Relaxed structures: P21/c SrBiO3(010) on Fm-3m CaS(100)

2 cells of SrBiO3(010) on 6 of CaS(100), with [100] along [001]; the film is strained by +0.6% and −4.2% in the plane and +2.0% along its normal. The learned potential PET-MAD placed the film on the substrate, for up to three pairs of terminations. DFT then relaxed up to 6 Å on each side of the interface, with the rest of the substrate held and the rest of the film rigid, and the same atoms of each slab alone.

The interface (32 Bi, 42 Ca, 96 O, 42 S and 32 Sr atoms), relaxed in r2SCAN+rVV10:
244
Lattice="4.0193 4.0193 0 -12.0579 12.0579 0 0 0 57.6" pbc="T T F"
S -2.006 2.008 7.097
S -6.026 6.027 7.097
S -2.006 6.027 7.097
S -10.045 10.046 7.097
S -6.026 10.046 7.097
S -10.045 14.066 7.097
Ca -4.016 4.017 7.178
Ca 0.003 4.017 7.178
Ca -8.035 8.036 7.178
Ca -4.016 8.036 7.178
Ca -12.055 12.055 7.178
Ca -8.035 12.055 7.178
Ca -2.007 2.009 9.937
Ca -6.027 6.028 9.937
Ca -2.007 6.028 9.937
Ca -10.046 10.047 9.937
Ca -6.027 10.047 9.937
Ca -10.046 14.067 9.937
S 0 -0.001 9.972
S -4.019 4.019 9.972
S 0.001 4.019 9.972
S -8.038 8.038 9.972
S -4.019 8.038 9.972
S -8.038 12.057 9.972
Ca 0 0 12.794
S -2.01 2.01 12.794
S 2.01 2.01 12.794
Ca -4.019 4.019 12.794
Ca 0 4.019 12.794
S -6.029 6.029 12.794
S -2.01 6.029 12.794
Ca -8.039 8.039 12.794
Ca -4.019 8.039 12.794
S -10.048 10.048 12.794
S -6.029 10.048 12.794
Ca -8.039 12.058 12.794
S 0 0 15.636
Ca -2.01 2.01 15.636
Ca 2.01 2.01 15.636
S -4.019 4.019 15.636
S 0 4.019 15.636
Ca -6.029 6.029 15.636
Ca -2.01 6.029 15.636
S -8.039 8.039 15.636
S -4.019 8.039 15.636
Ca -10.048 10.048 15.636
Ca -6.029 10.048 15.636
S -8.039 12.058 15.636
Ca 0 0 18.479
S -2.01 2.01 18.479
S 2.01 2.01 18.479
Ca -4.019 4.019 18.479
Ca 0 4.019 18.479
S -6.029 6.029 18.479
S -2.01 6.029 18.479
Ca -8.039 8.039 18.479
Ca -4.019 8.039 18.479
S -10.048 10.048 18.479
S -6.029 10.048 18.479
Ca -8.039 12.058 18.479
Ca -6.013 6.062 21.247
S -8.032 12.02 21.248
Ca 1.989 2.012 21.289
S -4.045 4.049 21.281
S -0.021 4.002 21.333
Ca 1.99 6.013 21.333
Ca -6.049 14.051 21.321
S -8.038 16.058 21.272
Ca -1.996 6.02 21.383
S -8.01 8.061 21.41
S -3.99 8.071 21.362
Ca -5.991 10.053 21.375
Ca -8.092 12.001 23.93
Ca -3.99 4.019 24.011
S -9.939 13.932 24.032
Ca 3.914 4.09 24.099
S 1.875 6.056 24.135
S -5.908 6.321 24.123
S -6.059 10.19 24.244
Ca 0.057 3.844 24.29
S -2.015 6.025 24.305
Ca -3.852 8.325 24.279
Ca -8.082 8.179 24.41
S -6.154 14.058 24.396
O -1.649 9.089 25.223
O 3.362 4.12 26.261
O 0.474 3.023 26.36
O -4.263 8.538 26.471
O -7.871 8.257 26.737
Sr -8.197 14.002 27.081
Sr -2.114 7.641 27.198
Bi -8.595 10.159 27.314
Bi -5.496 7.082 27.362
Bi 0.328 1.341 27.506
Bi -2.41 4.033 27.518
O -9.942 12.35 27.587
O -3.764 5.881 27.758
Sr -5.055 10.448 27.759
Sr 1.106 4.61 27.947
O -0.004 6.88 28.13
O -1.321 2.271 28.319
O -6.169 13.35 28.374
O 3.585 3.615 28.897
O -2.481 9.455 28.86
O -7.509 10.462 29.165
O -5.136 8.157 29.313
O 1.054 2.175 29.415
O -1.844 4.623 29.475
Sr -10.208 11.625 30.103
Sr -4.174 5.584 30.205
O -4.628 10.953 30.225
O 1.262 4.846 30.455
Bi -6.601 12.153 30.505
Bi 2.476 3.115 30.61
Bi -0.604 6.119 30.582
Bi -3.583 9.123 30.557
Sr -1.017 2.654 30.842
O -8.559 13.323 30.826
O -2.586 7.294 30.886
Sr -7.016 8.686 30.904
O 3.959 4.04 31.711
O -2.07 10.069 31.711
O -3.645 3.759 31.868
O -9.674 9.788 31.868
O 1.378 2.756 32.337
O -4.65 8.785 32.337
O -1.067 5.045 32.497
O -7.096 11.074 32.497
Sr -1.988 7.717 33.296
Sr -8.017 13.746 33.296
O -1.535 2.309 33.399
O -7.564 8.338 33.399
Bi 0.445 1.124 33.665
Bi -2.57 4.135 33.664
Bi -5.584 7.153 33.665
Bi -8.599 10.164 33.664
O -3.603 5.96 33.931
O -9.632 11.989 33.931
Sr 0.865 4.576 34.032
Sr -5.164 10.605 34.032
O -0.056 7.241 34.826
O -6.085 13.27 34.826
O -2.499 9.539 34.989
O -8.528 15.568 34.989
O -1.491 4.508 35.46
O -7.52 10.537 35.46
O 0.95 2.22 35.619
O -5.079 8.249 35.619
Sr -4.157 5.578 36.419
Sr -10.185 11.607 36.419
O 1.419 4.955 36.52
O -4.61 10.984 36.52
Bi 2.455 3.13 36.784
Bi -0.56 6.144 36.784
Bi -3.574 9.159 36.784
Bi -6.588 12.172 36.784
O -2.54 7.335 37.048
O -8.569 13.364 37.048
Sr -0.982 2.69 37.151
Sr -7.011 8.719 37.151
O 3.959 4.04 37.954
O -2.07 10.069 37.954
O -3.645 3.759 38.111
O -9.674 9.788 38.111
O 1.378 2.756 38.58
O -4.65 8.785 38.58
O -1.067 5.045 38.74
O -7.096 11.074 38.74
Sr -1.988 7.717 39.539
Sr -8.017 13.746 39.539
O -1.535 2.309 39.642
O -7.564 8.338 39.642
Bi 0.445 1.124 39.908
Bi -2.57 4.135 39.907
Bi -5.584 7.153 39.908
Bi -8.599 10.164 39.907
O -3.603 5.96 40.174
O -9.632 11.989 40.174
Sr 0.865 4.576 40.275
Sr -5.164 10.605 40.275
O -0.056 7.241 41.069
O -6.085 13.27 41.069
O -2.499 9.539 41.232
O -8.528 15.568 41.232
O -1.491 4.508 41.703
O -7.52 10.537 41.703
O 0.95 2.22 41.862
O -5.079 8.249 41.862
Sr -4.157 5.578 42.662
Sr -10.185 11.607 42.662
O 1.419 4.955 42.763
O -4.61 10.984 42.763
Bi 2.455 3.13 43.027
Bi -0.56 6.144 43.027
Bi -3.574 9.159 43.027
Bi -6.588 12.172 43.027
O -2.54 7.335 43.291
O -8.569 13.364 43.291
Sr -0.982 2.69 43.394
Sr -7.011 8.719 43.394
O 3.959 4.04 44.197
O -2.07 10.069 44.197
O -3.645 3.759 44.354
O -9.674 9.788 44.354
O 1.378 2.756 44.823
O -4.65 8.785 44.823
O -1.067 5.045 44.983
O -7.096 11.074 44.983
O -1.471 2.288 45.802
O -7.5 8.317 45.802
Sr -2.011 7.619 45.934
Sr -8.04 13.647 45.934
Bi 0.403 1.057 46.143
Bi -2.541 4.087 46.111
Bi -5.626 7.086 46.143
Bi -8.57 10.116 46.111
Sr 0.885 4.598 46.458
O -3.735 5.782 46.467
Sr -5.144 10.627 46.458
O -9.764 11.811 46.467
O 3.067 3.566 47.17
O 0.089 6.938 47.158
O -2.962 9.595 47.17
O -5.94 12.967 47.158
O -1.397 4.503 47.82
O -7.426 10.532 47.82
O -2.127 7.422 48.601
O -8.156 13.451 48.601
O 1.015 1.859 48.89
O -5.014 7.888 48.89
O 1.261 4.97 48.992
O -4.768 10.999 48.992
Sr -3.724 5.609 49.076
Bi -0.486 6.199 49.141
Sr -9.753 11.638 49.076
Bi -6.515 12.227 49.141
Bi 2.622 3.126 49.188
Bi -3.406 9.155 49.188
Sr -1.196 2.924 49.718
Sr -7.225 8.953 49.718
O -3.494 3.53 50.173
O -9.523 9.559 50.173
O -1.556 5.195 50.481
O -7.585 11.224 50.481

The strained slab of P21/c SrBiO3(010) alone (32 Bi, 96 O and 32 Sr atoms), relaxed in r2SCAN+rVV10:
160
Lattice="4.0193 4.0193 0 -12.0579 12.0579 0 0 0 38.4" pbc="T T F"
O 3.48 4.204 7.055
O -2.549 10.233 7.055
O 1.534 2.538 7.368
O -4.495 8.567 7.368
Sr -2.191 7.961 7.824
Sr -8.219 13.991 7.824
Bi 0.528 1.184 8.395
Bi -2.395 4.142 8.368
Bi -5.501 7.213 8.395
Bi -8.424 10.171 8.368
Sr 1.312 4.613 8.486
O -3.75 5.981 8.548
Sr -4.717 10.642 8.486
O -9.779 12.009 8.548
O 0.01 6.902 8.654
O -6.019 12.931 8.653
O -1.115 2.409 8.943
O -7.144 8.437 8.943
O -2.401 9.546 9.728
O -8.43 15.575 9.728
O 1.106 1.925 10.383
O -1.944 4.587 10.379
O -4.922 7.954 10.383
O -7.973 10.615 10.379
O 1.289 4.789 11.084
Sr -4.138 5.611 11.086
O -4.74 10.818 11.084
Sr -10.167 11.64 11.086
Bi 2.488 3.091 11.44
Bi -0.601 6.091 11.415
Bi -3.541 9.119 11.44
Bi -6.63 12.12 11.415
Sr -0.993 2.602 11.616
Sr -7.022 8.631 11.616
O -2.473 7.309 11.752
O -8.502 13.338 11.753
O 3.964 4.047 12.565
O -2.065 10.076 12.565
O -3.64 3.767 12.722
O -9.669 9.796 12.722
O 1.383 2.764 13.191
O -4.646 8.793 13.191
O -1.062 5.052 13.351
O -7.091 11.081 13.351
Sr -1.983 7.725 14.151
Sr -8.012 13.754 14.151
O -1.53 2.317 14.253
O -7.559 8.345 14.253
Bi 0.449 1.131 14.519
Bi -2.566 4.143 14.519
Bi -5.58 7.16 14.519
Bi -8.595 10.171 14.519
O -3.598 5.967 14.786
O -9.627 11.996 14.786
Sr 0.87 4.584 14.886
Sr -5.159 10.613 14.886
O -0.052 7.248 15.68
O -6.08 13.277 15.68
O -2.495 9.547 15.844
O -8.524 15.576 15.844
O -1.486 4.516 16.315
O -7.515 10.545 16.315
O 0.955 2.228 16.474
O -5.074 8.257 16.474
Sr -4.152 5.586 17.273
Sr -10.181 11.614 17.273
O 1.424 4.963 17.375
O -4.605 10.992 17.375
Bi 2.46 3.138 17.639
Bi -0.555 6.151 17.639
Bi -3.569 9.167 17.639
Bi -6.584 12.18 17.639
O -2.535 7.343 17.902
O -8.564 13.372 17.902
Sr -0.977 2.698 18.006
Sr -7.006 8.727 18.006
O 3.964 4.047 18.808
O -2.065 10.076 18.808
O -3.64 3.767 18.965
O -9.669 9.796 18.965
O 1.383 2.764 19.434
O -4.646 8.793 19.434
O -1.062 5.052 19.594
O -7.091 11.081 19.594
Sr -1.983 7.725 20.394
Sr -8.012 13.754 20.394
O -1.53 2.317 20.496
O -7.559 8.345 20.496
Bi 0.449 1.131 20.762
Bi -2.566 4.143 20.762
Bi -5.58 7.16 20.762
Bi -8.595 10.171 20.762
O -3.598 5.967 21.029
O -9.627 11.996 21.029
Sr 0.87 4.584 21.129
Sr -5.159 10.613 21.129
O -0.052 7.248 21.923
O -6.08 13.277 21.923
O -2.495 9.547 22.087
O -8.524 15.576 22.087
O -1.486 4.516 22.558
O -7.515 10.545 22.558
O 0.955 2.228 22.717
O -5.074 8.257 22.717
Sr -4.152 5.586 23.517
Sr -10.181 11.614 23.517
O 1.424 4.963 23.618
O -4.605 10.992 23.618
Bi 2.46 3.138 23.882
Bi -0.555 6.151 23.882
Bi -3.569 9.167 23.882
Bi -6.584 12.18 23.882
O -2.535 7.343 24.145
O -8.564 13.372 24.145
Sr -0.977 2.698 24.249
Sr -7.006 8.727 24.249
O 3.964 4.047 25.051
O -2.065 10.076 25.051
O -3.64 3.767 25.209
O -9.669 9.796 25.209
O 1.383 2.764 25.677
O -4.646 8.793 25.677
O -1.062 5.052 25.837
O -7.091 11.081 25.837
O -1.466 2.296 26.657
O -7.495 8.324 26.657
Sr -2.006 7.626 26.788
Sr -8.035 13.655 26.788
Bi 0.407 1.065 26.998
Bi -2.537 4.095 26.966
Bi -5.622 7.093 26.998
Bi -8.565 10.123 26.966
Sr 0.89 4.606 27.313
O -3.73 5.79 27.321
Sr -5.139 10.635 27.313
O -9.759 11.819 27.321
O 3.072 3.574 28.024
O 0.093 6.946 28.012
O -2.957 9.603 28.024
O -5.936 12.975 28.012
O -1.392 4.511 28.674
O -7.421 10.54 28.674
O -2.122 7.43 29.456
O -8.151 13.459 29.456
O 1.02 1.866 29.745
O -5.009 7.895 29.745
O 1.266 4.978 29.846
O -4.763 11.007 29.846
Sr -3.719 5.617 29.931
Sr -9.748 11.646 29.931
Bi 2.627 3.134 30.042
Bi -0.482 6.206 29.995
Bi -3.402 9.163 30.042
Bi -6.511 12.235 29.995
Sr -1.191 2.932 30.572
Sr -7.22 8.961 30.572
O -3.489 3.538 31.027
O -9.518 9.567 31.027
O -1.551 5.202 31.336
O -7.58 11.231 31.336

The interface (32 Bi, 42 Ca, 96 O, 42 S and 32 Sr atoms), relaxed in r2SCAN+rVV10:
244
Lattice="4.0193 4.0193 0 -12.0579 12.0579 0 0 0 56" pbc="T T F"
S -2.006 2.008 6.525
S -6.026 6.027 6.525
S -2.006 6.027 6.525
S -10.045 10.046 6.525
S -6.026 10.046 6.525
S -10.045 14.066 6.525
Ca -4.016 4.017 6.606
Ca 0.003 4.017 6.606
Ca -8.035 8.036 6.606
Ca -4.016 8.036 6.606
Ca -12.055 12.055 6.606
Ca -8.035 12.055 6.606
S 0 -0.001 9.399
Ca -2.007 2.009 9.365
S -4.019 4.019 9.399
S 0.001 4.019 9.399
Ca -6.027 6.028 9.365
Ca -2.007 6.028 9.365
S -8.038 8.038 9.399
S -4.019 8.038 9.399
Ca -10.046 10.047 9.365
Ca -6.027 10.047 9.365
S -8.038 12.057 9.399
Ca -10.046 14.067 9.365
Ca 0 0 12.222
S -2.01 2.01 12.222
S 2.01 2.01 12.222
Ca -4.019 4.019 12.222
Ca 0 4.019 12.222
S -6.029 6.029 12.222
S -2.01 6.029 12.222
Ca -8.039 8.039 12.222
Ca -4.019 8.039 12.222
S -10.048 10.048 12.222
S -6.029 10.048 12.222
Ca -8.039 12.058 12.222
S 0 0 15.064
Ca -2.01 2.01 15.064
Ca 2.01 2.01 15.064
S -4.019 4.019 15.064
S 0 4.019 15.064
Ca -6.029 6.029 15.064
Ca -2.01 6.029 15.064
S -8.039 8.039 15.064
S -4.019 8.039 15.064
Ca -10.048 10.048 15.064
Ca -6.029 10.048 15.064
S -8.039 12.058 15.064
Ca 0 0 17.906
S -2.01 2.01 17.906
S 2.01 2.01 17.906
Ca -4.019 4.019 17.906
Ca 0 4.019 17.906
S -6.029 6.029 17.906
S -2.01 6.029 17.906
Ca -8.039 8.039 17.906
Ca -4.019 8.039 17.906
S -10.048 10.048 17.906
S -6.029 10.048 17.906
Ca -8.039 12.058 17.906
S 0.015 0.027 20.708
S -0.005 4.031 20.718
Ca -1.989 6.03 20.73
S -8.021 8.032 20.706
S -4.025 8.009 20.725
Ca -2.013 10.015 20.709
Ca -6.034 10.063 20.733
Ca -2.03 2.039 20.757
S -4.028 4.053 20.785
S -8.041 12.053 20.812
Ca -10.025 14.087 20.754
Ca -6.038 14.072 20.792
Ca 0.029 0.067 23.398
Ca -8.046 8.072 23.394
S 1.961 2.19 23.529
S -1.962 6.069 23.482
S -5.866 9.938 23.473
Ca -0.085 4.097 23.615
Ca -3.993 7.871 23.567
Ca -3.996 4.065 23.702
S 2.012 6.015 23.72
S -6.062 14.041 23.808
S -2.168 10.022 23.985
Ca -8.065 11.984 24.146
O -3.771 7.373 25.796
O -0.473 4.278 25.872
O -7.096 10.72 26.018
O -9.252 12.865 26.04
O -4.132 4.281 26.052
Sr -4.714 9.624 26.492
Sr 1.696 3.16 26.604
Bi -1.801 2.864 26.65
Bi -5.073 6.045 26.678
Sr -1.626 6.401 26.709
Bi -8.131 9.088 26.725
Bi -10.857 11.777 26.721
O -0.142 1.581 27.025
O -6.217 7.777 27.121
O -9.809 10.109 27.549
Sr -7.534 12.413 27.568
O -2.542 9.08 27.872
O 1.225 4.999 28.233
O -5.065 11.362 28.272
O -8.524 14.873 28.367
O -3.928 6.141 28.464
O -1.493 3.685 28.765
O -7.506 9.761 28.787
O -10.135 12.438 28.84
O -1.043 6.599 29.434
Sr -0.603 1.178 29.469
Sr -6.688 7.238 29.497
Bi -0.025 4.777 29.817
Bi -3.017 7.778 29.756
Bi -6.055 10.726 29.947
O -7.362 12.627 30.015
Bi -9.145 13.838 30.017
Sr -9.552 10.331 30.128
Sr -3.458 4.329 30.201
O -5.002 8.929 30.168
O 1.087 2.826 30.283
O 1.46 5.655 31.039
O -4.569 11.684 31.039
O -2.126 9.393 31.197
O -8.155 15.422 31.197
O -1.121 4.372 31.665
O -7.15 10.4 31.665
O -3.567 6.66 31.825
O -9.596 12.689 31.825
Sr 1.541 3.303 32.625
Sr -4.488 9.332 32.625
O -0.015 7.943 32.727
O -6.044 13.972 32.727
Bi -2.055 2.739 32.994
Bi -5.07 5.75 32.993
Bi -8.084 8.768 32.994
Bi -11.099 11.779 32.993
O -0.073 1.546 33.26
O -6.102 7.575 33.26
Sr -1.635 6.191 33.36
Sr -7.664 12.22 33.36
O -2.556 8.856 34.154
O -8.585 14.885 34.154
O 1.03 5.126 34.318
O -4.999 11.154 34.318
O -3.991 6.123 34.789
O -10.02 12.152 34.789
O -1.55 3.835 34.948
O -7.579 9.864 34.948
Sr -0.627 1.164 35.748
Sr -6.656 7.193 35.748
O -1.081 6.57 35.849
O -7.11 12.599 35.849
Bi -0.045 4.745 36.113
Bi -3.059 7.759 36.113
Bi -6.074 10.774 36.113
Bi -9.088 13.788 36.113
O 0.99 2.921 36.376
O -5.039 8.95 36.376
Sr -3.482 4.305 36.48
Sr -9.511 10.334 36.48
O 1.46 5.655 37.282
O -4.569 11.684 37.282
O -2.126 9.393 37.44
O -8.155 15.422 37.44
O -1.121 4.372 37.908
O -7.15 10.4 37.908
O -3.567 6.66 38.069
O -9.596 12.689 38.069
Sr 1.541 3.303 38.868
Sr -4.488 9.332 38.868
O -0.015 7.943 38.971
O -6.044 13.972 38.971
Bi -2.055 2.739 39.237
Bi -5.07 5.75 39.236
Bi -8.084 8.768 39.237
Bi -11.099 11.779 39.236
O -0.073 1.546 39.503
O -6.102 7.575 39.503
Sr -1.635 6.191 39.603
Sr -7.664 12.22 39.603
O -2.556 8.856 40.398
O -8.585 14.885 40.398
O 1.03 5.126 40.561
O -4.999 11.154 40.561
O -3.991 6.123 41.032
O -10.02 12.152 41.032
O -1.55 3.835 41.191
O -7.579 9.864 41.191
Sr -0.627 1.164 41.991
Sr -6.656 7.193 41.991
O -1.081 6.57 42.092
O -7.11 12.599 42.092
Bi -0.045 4.745 42.356
Bi -3.059 7.759 42.356
Bi -6.074 10.774 42.356
Bi -9.088 13.788 42.356
O 0.99 2.921 42.619
O -5.039 8.95 42.619
Sr -3.482 4.305 42.723
Sr -9.511 10.334 42.723
O 1.46 5.655 43.525
O -4.569 11.684 43.525
O -2.126 9.393 43.683
O -8.155 15.422 43.683
O -1.121 4.372 44.151
O -7.15 10.4 44.151
O -3.567 6.66 44.312
O -9.596 12.689 44.312
Sr 1.562 3.222 45.1
Sr -4.467 9.251 45.1
O -0.028 7.893 45.178
O -6.057 13.922 45.178
Bi -2.033 2.729 45.446
Bi -8.062 8.758 45.446
Bi -5.062 5.711 45.493
Bi -11.091 11.739 45.493
O -0.116 1.481 45.772
Sr -1.675 6.189 45.847
O -6.145 7.51 45.772
Sr -7.704 12.219 45.847
O 0.913 5.115 46.553
O -5.116 11.144 46.553
O -2.575 8.707 46.672
O -8.604 14.736 46.672
O -3.904 6.073 47.142
O -9.933 12.102 47.142
O -1.441 3.792 47.491
O -7.47 9.821 47.491
Sr -0.481 1.271 48.352
Bi 0.135 4.835 48.425
O -1.211 6.47 48.409
Sr -6.51 7.3 48.352
Bi -5.894 10.864 48.425
O -7.24 12.498 48.409
Bi -2.948 7.941 48.698
Bi -8.977 13.97 48.698
O 1.141 3.061 48.807
Sr -3.531 4.295 48.844
O -4.888 9.09 48.807
Sr -9.56 10.324 48.844
O 1.417 6.006 49.458
O -1.653 9.323 49.456
O -4.612 12.035 49.458
O -7.682 15.352 49.456

The strained slab of P21/c SrBiO3(010) alone (32 Bi, 96 O and 32 Sr atoms), relaxed in r2SCAN+rVV10:
160
Lattice="4.0193 4.0193 0 -12.0579 12.0579 0 0 0 38.4" pbc="T T F"
O -0.561 4.4 7.438
O -3.586 7.134 7.464
O -6.712 10.466 7.474
O -9.416 13.223 7.516
Sr 1.618 3.364 8.139
O -3.855 4.171 8.12
Sr -4.564 9.429 8.099
Bi -1.825 2.989 8.182
Bi -7.996 9.039 8.173
Bi -10.88 11.985 8.199
Bi -4.879 5.931 8.45
Sr -1.441 6.386 8.494
O -6.208 7.571 8.526
O -0.125 1.704 8.623
Sr -7.463 12.433 8.691
O -9.705 10.215 8.763
O -2.467 8.941 9.438
O 1.141 5.141 9.768
O -5.013 11.315 9.772
O -8.565 14.938 9.868
O -1.54 3.748 10.252
O -4.119 6.198 10.337
O -7.472 9.686 10.271
O -10.18 12.428 10.353
Sr -0.619 1.198 11.002
Sr -6.682 7.244 11.022
O -1.096 6.568 11.088
O -7.352 12.611 11.27
Bi -0.031 4.769 11.38
Bi -3.023 7.801 11.404
Bi -6.069 10.753 11.428
Sr -9.542 10.31 11.532
Bi -9.135 13.832 11.475
O -5.008 8.948 11.691
O 1.075 2.86 11.782
Sr -3.466 4.293 11.758
O 1.459 5.675 12.562
O -4.57 11.704 12.562
O -2.126 9.414 12.719
O -8.155 15.443 12.719
O -1.122 4.392 13.188
O -7.151 10.421 13.188
O -3.567 6.681 13.348
O -9.596 12.71 13.348
Sr 1.541 3.324 14.148
Sr -4.488 9.353 14.148
O -0.016 7.964 14.25
O -6.045 13.993 14.25
Bi -2.056 2.76 14.516
Bi -5.071 5.771 14.516
Bi -8.085 8.788 14.516
Bi -11.099 11.8 14.516
O -0.074 1.566 14.783
O -6.103 7.595 14.783
Sr -1.635 6.212 14.883
Sr -7.664 12.241 14.883
O -2.556 8.877 15.677
O -8.585 14.905 15.677
O 1.03 5.146 15.841
O -5 11.175 15.841
O -3.991 6.144 16.312
O -10.02 12.173 16.312
O -1.55 3.856 16.471
O -7.579 9.885 16.471
Sr -0.628 1.185 17.27
Sr -6.657 7.214 17.27
O -1.081 6.591 17.372
O -7.11 12.62 17.372
Bi -0.045 4.766 17.636
Bi -3.06 7.779 17.636
Bi -6.074 10.795 17.636
Bi -9.089 13.808 17.636
O 0.989 2.942 17.899
O -5.04 8.971 17.899
Sr -3.482 4.326 18.003
Sr -9.511 10.355 18.003
O 1.459 5.675 18.805
O -4.57 11.704 18.805
O -2.126 9.414 18.962
O -8.155 15.443 18.962
O -1.122 4.392 19.431
O -7.151 10.421 19.431
O -3.567 6.681 19.591
O -9.596 12.71 19.591
Sr 1.541 3.324 20.391
Sr -4.488 9.353 20.391
O -0.016 7.964 20.493
O -6.045 13.993 20.493
Bi -2.056 2.76 20.759
Bi -5.071 5.771 20.759
Bi -8.085 8.788 20.759
Bi -11.099 11.8 20.759
O -0.074 1.566 21.026
O -6.103 7.595 21.026
Sr -1.635 6.212 21.126
Sr -7.664 12.241 21.126
O -2.556 8.877 21.92
O -8.585 14.905 21.92
O 1.03 5.146 22.084
O -5 11.175 22.084
O -3.991 6.144 22.555
O -10.02 12.173 22.555
O -1.55 3.856 22.714
O -7.579 9.885 22.714
Sr -0.628 1.185 23.514
Sr -6.657 7.214 23.514
O -1.081 6.591 23.615
O -7.11 12.62 23.615
Bi -0.045 4.766 23.879
Bi -3.06 7.779 23.879
Bi -6.074 10.795 23.879
Bi -9.089 13.808 23.879
O 0.989 2.942 24.142
O -5.04 8.971 24.142
Sr -3.482 4.326 24.246
Sr -9.511 10.355 24.246
O 1.459 5.675 25.048
O -4.57 11.704 25.048
O -2.126 9.414 25.206
O -8.155 15.443 25.206
O -1.122 4.392 25.674
O -7.151 10.421 25.674
O -3.567 6.681 25.834
O -9.596 12.71 25.834
Sr 1.562 3.243 26.622
Sr -4.467 9.272 26.622
O -0.028 7.914 26.701
O -6.057 13.943 26.701
Bi -2.033 2.75 26.969
Bi -5.063 5.731 27.016
Bi -8.062 8.779 26.969
Bi -11.092 11.76 27.016
O -0.117 1.502 27.295
O -6.146 7.53 27.295
Sr -1.675 6.21 27.37
Sr -7.704 12.239 27.37
O 0.913 5.135 28.076
O -5.116 11.165 28.076
O -2.576 8.727 28.195
O -8.605 14.756 28.195
O -3.905 6.093 28.664
O -9.934 12.122 28.664
O -1.442 3.813 29.014
O -7.471 9.842 29.014
Sr -0.482 1.292 29.874
Bi 0.135 4.856 29.948
O -1.211 6.49 29.932
Sr -6.511 7.321 29.874
Bi -5.894 10.885 29.948
O -7.24 12.519 29.932
Bi -2.948 7.962 30.221
Bi -8.977 13.991 30.221
O 1.141 3.082 30.329
O -4.888 9.111 30.329
Sr -3.531 4.316 30.366
Sr -9.56 10.345 30.366
O 1.417 6.027 30.981
O -1.653 9.344 30.978
O -4.612 12.056 30.981
O -7.682 15.373 30.978
